Relaxed structures: TiNBr on MoSi2N4

In the stack, the two sheets are strained by up to about 3% to share a cell.

The stack (Br18Mo16N82Si32Ti18), relaxed in r2SCAN+rVV10:
166
Lattice="10.0399 0 0 0 11.6639 0 0 0 29.7841" pbc="T T F"
N 1.67 0 7.007
N 6.69 0 7.007
N 4.18 1.458 7.008
N 9.2 1.458 7.008
N 1.67 2.916 7.007
N 6.69 2.916 7.007
N 4.18 4.374 7.008
N 9.2 4.374 7.008
N 1.67 5.832 7.007
N 6.69 5.832 7.006
N 4.18 7.29 7.008
N 9.2 7.29 7.008
N 1.67 8.748 7.007
N 6.69 8.748 7.008
N 4.18 10.206 7.008
N 9.2 10.206 7.008
Si 3.347 0 7.498
Si 8.367 0 7.498
Si 0.837 1.458 7.498
Si 5.857 1.458 7.498
Si 3.347 2.916 7.498
Si 8.367 2.916 7.498
Si 0.837 4.374 7.498
Si 5.857 4.374 7.498
Si 3.347 5.832 7.498
Si 8.367 5.832 7.498
Si 0.837 7.29 7.498
Si 5.857 7.29 7.498
Si 3.347 8.748 7.498
Si 8.367 8.748 7.498
Si 0.837 10.206 7.498
Si 5.857 10.206 7.498
N 3.348 0 9.235
N 8.368 0 9.235
N 0.838 1.458 9.235
N 5.858 1.458 9.235
N 3.348 2.916 9.235
N 8.368 2.916 9.235
N 0.838 4.374 9.235
N 5.858 4.374 9.235
N 3.348 5.832 9.235
N 8.368 5.832 9.235
N 0.838 7.29 9.235
N 5.858 7.29 9.235
N 3.348 8.748 9.235
N 8.368 8.748 9.235
N 0.838 10.206 9.235
N 5.858 10.206 9.235
Mo 0.002 0 10.479
Mo 5.023 0 10.479
Mo 2.513 1.458 10.479
Mo 7.532 1.458 10.479
Mo 0.003 2.916 10.479
Mo 5.023 2.916 10.479
Mo 2.513 4.374 10.479
Mo 7.532 4.374 10.479
Mo 0.003 5.832 10.479
Mo 5.022 5.832 10.479
Mo 2.513 7.29 10.479
Mo 7.532 7.29 10.479
Mo 0.003 8.748 10.479
Mo 5.023 8.748 10.479
Mo 2.513 10.206 10.479
Mo 7.532 10.206 10.479
N 3.349 0 11.723
N 8.369 0 11.724
N 0.838 1.458 11.722
N 5.858 1.458 11.724
N 3.348 2.916 11.723
N 8.368 2.916 11.723
N 0.839 4.374 11.722
N 5.858 4.374 11.725
N 3.348 5.832 11.723
N 8.368 5.832 11.723
N 0.839 7.29 11.722
N 5.858 7.29 11.725
N 3.348 8.748 11.723
N 8.368 8.748 11.723
N 0.838 10.206 11.722
N 5.858 10.206 11.724
Si 3.347 0 13.461
Si 8.368 0 13.462
Si 0.837 1.458 13.46
Si 5.857 1.458 13.464
Si 3.346 2.916 13.461
Si 8.368 2.916 13.461
Si 0.838 4.374 13.46
Si 5.857 4.374 13.463
Si 3.346 5.832 13.462
Si 8.367 5.832 13.461
Si 0.838 7.29 13.46
Si 5.857 7.29 13.464
Si 3.347 8.748 13.461
Si 8.368 8.748 13.462
Si 0.837 10.206 13.46
Si 5.857 10.206 13.464
N 1.67 0 13.941
N 6.692 0 13.949
N 9.202 1.459 13.948
N 1.67 2.915 13.946
N 4.179 4.374 13.947
N 9.202 4.374 13.942
N 1.67 5.832 13.949
N 4.179 7.29 13.948
N 9.202 7.289 13.944
N 1.67 8.749 13.944
N 9.201 10.206 13.949
N 4.179 1.458 13.95
N 6.692 2.916 13.951
N 6.692 5.832 13.952
N 6.692 8.748 13.95
N 4.18 10.206 13.951
Br 1.986 0.171 17.299
Br 5.329 0.17 17.295
Br 8.675 0.169 17.295
Br 1.985 4.06 17.295
Br 5.332 4.058 17.296
Br 8.674 4.057 17.298
Br 1.985 7.944 17.297
Br 5.331 7.946 17.296
Br 8.674 7.947 17.297
Ti 0.309 0.17 19.28
Ti 3.655 0.17 19.28
Ti 7.002 0.17 19.278
Ti 0.309 4.058 19.28
Ti 3.656 4.058 19.279
Ti 7.002 4.057 19.28
Ti 0.309 7.946 19.28
Ti 3.656 7.945 19.28
Ti 7.003 7.946 19.28
N 0.31 2.114 19.699
N 3.657 2.114 19.7
N 7.003 2.114 19.7
N 0.31 6.002 19.699
N 3.656 6.002 19.7
N 7.003 6.002 19.7
N 0.31 9.89 19.699
N 3.656 9.89 19.7
N 7.003 9.89 19.7
N 1.983 0.17 20.388
N 5.331 0.17 20.387
N 8.677 0.17 20.387
N 1.984 4.058 20.387
N 5.33 4.058 20.387
N 8.677 4.058 20.388
N 1.984 7.946 20.388
N 5.33 7.946 20.388
N 8.677 7.946 20.388
Ti 1.982 2.114 20.809
Ti 5.328 2.114 20.809
Ti 8.675 2.114 20.809
Ti 1.982 6.002 20.809
Ti 5.329 6.002 20.809
Ti 8.675 6.002 20.809
Ti 1.982 9.89 20.809
Ti 5.329 9.891 20.809
Ti 8.675 9.891 20.809
Br 0.31 2.114 22.791
Br 3.656 2.114 22.791
Br 7.003 2.114 22.791
Br 0.31 6.001 22.79
Br 3.657 6.001 22.79
Br 7.003 6.001 22.79
Br 0.31 9.89 22.79
Br 3.656 9.89 22.79
Br 7.003 9.89 22.791
